Relaxed point defects in CaAlB3O7 (Cmme)

Each is one defect in a periodic cell, named by the atoms that it adds and removes. Nearby atoms may have rearranged, and its site needn't be the most stable one. Unless it was free, the lattice is the bulk crystal's, which may come from another functional.

One B vacancy (Al10B29Ca10O70, net moment 1 μB), relaxed in r2SCAN:
119
Lattice="7.9582 0 -4.3678 -3.9791 -5.8594 -8.7355 -7.9582 0 -17.471" pbc="T T T"
B -5.993 -5.834 -28.434
O -7.914 -4.329 -25.238
O -10.588 -5.094 -25.08
O -5.114 -5.034 -24.978
O -2.816 -5.03 -24.978
O -3.964 -2.943 -24.83
B -3.969 -4.263 -24.26
B -9.931 -5.824 -24.107
B -7.939 -4.266 -23.846
O -9.1 -4.989 -23.175
O -6.759 -5.011 -23.176
O -1.18 -5.002 -23.177
O -3.975 -4.338 -22.871
Al -0.009 -5.855 -21.842
Ca -5.94 -2.936 -21.848
Ca -1.966 -2.892 -21.822
O -7.95 -4.319 -20.872
O -0.017 -4.316 -20.855
O -0.008 -1.537 -20.854
O -5.15 -5.017 -20.536
O -2.816 -5.014 -20.53
O -5.164 -0.877 -20.53
O -2.845 -0.92 -20.5
O -4.009 -2.955 -20.405
B -3.994 -4.273 -19.841
B -3.999 -1.63 -19.832
B -2.002 -5.855 -19.637
B -7.957 -4.254 -19.475
B -0.007 -4.23 -19.465
B 0.003 -1.564 -19.476
B -7.961 -1.58 -19.439
O -7.972 -2.932 -18.907
O -0.001 -2.896 -18.899
O -6.801 -5.001 -18.781
O -1.176 -4.977 -18.772
O 1.172 -4.968 -18.771
O -6.799 -0.865 -18.779
O -1.142 -0.774 -18.773
O 1.146 -0.773 -18.782
O -3.985 -4.33 -18.449
O -3.999 -1.571 -18.439
Ca -2.022 -2.968 -17.479
Ca -5.973 -2.892 -17.462
Al -3.989 -0.027 -17.468
Al 0.002 -5.812 -17.431
Al 0.012 -0.176 -17.404
O -0.005 -4.306 -16.459
O 0.022 -1.644 -16.459
O -5.143 -5.003 -16.151
O -2.811 -5.028 -16.154
O -2.78 -0.877 -16.175
O -5.088 -0.934 -16.121
O -3.922 -2.958 -16.021
B -3.958 -4.272 -15.462
B -3.951 -1.63 -15.458
B -5.964 -5.839 -15.27
B -1.975 -0.022 -15.315
B 1.998 -0.016 -15.309
B 0.003 -4.268 -15.065
B 0.02 -1.641 -15.062
O 0.02 -2.948 -14.477
O -1.17 -5.016 -14.397
O 1.155 -5.024 -14.396
O -1.149 -0.862 -14.428
O 1.173 -0.855 -14.425
O -3.976 -4.33 -14.07
O -3.936 -1.556 -14.065
Al -3.968 -5.851 -13.081
Ca -5.928 -2.961 -13.103
Ca -1.981 -2.942 -13.072
Al -3.97 -0.007 -13.115
Al 0.007 -0.001 -13.114
Al 4.01 -5.775 -12.994
Ca 1.984 -3.039 -13.017
O -0.032 -4.341 -12.123
O -0.007 -1.537 -12.122
O 2.645 -5.065 -11.939
O -5.15 -4.997 -11.774
O -2.82 -5.009 -11.778
O -5.141 -0.866 -11.802
O -2.819 -0.858 -11.779
O 2.815 -0.869 -11.754
O -3.972 -2.93 -11.658
O 4.138 -2.915 -11.415
B -3.982 -4.25 -11.083
B -3.976 -1.611 -11.085
B 3.993 -1.489 -11.029
B -1.996 -0.005 -10.916
B -0.018 -4.276 -10.732
B -0.031 -1.604 -10.732
O 3.529 -3.715 -10.456
O -0.041 -2.934 -10.176
O 1.144 -5.009 -10.056
O -1.166 -5.029 -10.047
O 1.156 -0.854 -10.031
O -1.174 -0.849 -10.041
O -3.986 -4.289 -9.698
O -3.995 -1.542 -9.691
O 3.992 -1.444 -9.655
Ca -1.991 -3.112 -8.661
Ca 1.865 -2.857 -8.721
Al -0.022 -0.004 -8.733
O -0.002 -1.538 -7.75
O 2.815 -0.861 -7.412
O 5.151 -0.852 -7.413
O -2.83 -0.831 -7.401
B 3.986 -1.613 -6.753
B 1.994 -0.009 -6.537
B 5.976 -0.006 -6.525
B 0.011 -1.597 -6.36
O 0.035 -2.929 -5.809
O -1.164 -0.851 -5.667
O 1.167 -0.857 -5.664
O 6.796 -0.852 -5.665
O 3.978 -1.572 -5.358
Al 3.978 -0.032 -4.355
Ca -1.822 -2.834 -4.295
O -0.013 -1.533 -3.377
B 1.978 -0.019 -2.175
